Relaxed crystal structures

InAl3Te4 (P63mc), relaxed in r2SCAN+rVV10:
{"group": "P6_3mc", "cell": {"a": 4.131, "c": 34.981}, "sites": [["In", "2a", 0, 0, 0], ["Al", "2a", 0, 0, 0.0758], ["Al", "2b", "1/3", "2/3", 0.2494], ["Al", "2b", "1/3", "2/3", 0.3227], ["Te", "2a", 0, 0, 0.2138], ["Te", "2a", 0, 0, 0.3581], ["Te", "2b", "1/3", "2/3", 0.1113], ["Te", "2b", "1/3", "2/3", 0.9576]]}
